Relaxed surfaces of ZnGaAlSe4 (I-4)

Miller indices refer to the conventional cell with roughly a = 5.6 Å, c = 11.0 Å. A slab's termination, or an adsorbate's site, needn't be the most stable one. Unless it was free, the lattice is the bulk crystal's, which may come from another functional.

A (102) slab (6 Al, 6 Ga, 24 Se and 6 Zn atoms), relaxed in r2SCAN+rVV10 with the first 14 atoms held:
42
Lattice="5.5354 0 0 0 15.4924 0 0 0 23.835" pbc="T T F"
Se 1.308 15.332 10.842
Zn 2.768 1.813 10.937
Se 1.46 7.529 10.898
Ga 2.768 9.559 10.937
Al 2.768 13.432 10.937
Se 1.424 3.869 10.95
Se 1.344 11.506 11.057
Se 4.075 5.608 12.778
Se 4.228 13.297 12.834
Al 0 3.708 12.873
Zn 0 7.581 12.873
Se 4.191 9.637 12.886
Ga 0 15.327 12.873
Se 4.112 1.782 12.993
Se 1.692 15.482 6.364
Se 1.224 11.635 6.827
Se 1.206 7.726 6.892
Se 1.328 3.776 6.985
Ga 2.362 13.486 7.446
Al 2.514 1.801 7.47
Zn 2.442 5.928 7.605
Al 0.072 7.75 8.912
Se 4.049 9.582 8.883
Zn 0.071 11.47 8.907
Se 4.298 1.702 8.983
Ga 5.497 3.826 9.027
Se 4.156 13.622 9.016
Se 4.159 5.769 9.232
Se 1.407 11.366 14.619
Se 1.445 3.551 14.751
Al 2.801 9.331 14.828
Zn 2.741 13.378 14.789
Se 1.475 15.46 14.808
Ga 2.838 5.605 14.916
Se 1.303 7.511 14.964
Ga 5.191 11.318 16.151
Zn 5.164 3.628 16.38
Al 5.285 15.399 16.409
Se 4.108 9.42 16.81
Se 3.975 5.557 16.929
Se 4.144 13.354 16.876
Se 4.413 1.645 17.497

A (100) slab (6 Al, 6 Ga, 24 Se and 6 Zn atoms), relaxed in r2SCAN+rVV10 with the first 18 atoms held:
42
Lattice="5.5354 0 0 0 10.8374 0 0 0 30.6986" pbc="T T F"
Se 1.424 6.867 12.505
Se 4.075 9.389 12.542
Se 4.228 3.971 12.621
Se 1.344 1.448 12.658
Ga 2.768 0 13.965
Zn 2.768 5.419 13.965
Al 0 8.128 13.965
Se 4.191 1.448 15.273
Se 1.308 3.971 15.31
Se 4.112 6.867 15.425
Se 1.46 9.389 15.389
Zn 0 0 16.733
Al 2.768 2.709 16.733
Ga 0 5.419 16.733
Se 1.424 6.867 18.041
Se 4.075 9.389 18.077
Se 1.344 1.448 18.193
Se 4.228 3.971 18.157
Se 1.305 6.683 6.818
Se 4.2 9.54 6.93
Al 0.036 8.049 8.163
Zn 2.439 5.874 8.653
Ga 3.108 10.38 8.749
Se 4.175 1.46 9.695
Se 1.319 3.976 9.746
Se 1.338 9.342 9.849
Se 4.202 6.92 9.875
Zn 0.004 0.034 11.209
Al 2.759 2.721 11.193
Ga 5.527 5.41 11.188
Zn 2.764 5.453 19.49
Al 0.009 8.139 19.506
Ga 2.777 10.828 19.51
Se 4.101 1.501 20.824
Se 1.43 3.923 20.85
Se 4.129 6.879 21.003
Se 1.448 9.394 20.952
Zn 0.329 0.456 22.045
Ga 5.196 4.962 21.95
Al 2.732 2.63 22.535
Se 4.103 4.122 23.769
Se 1.463 1.264 23.881
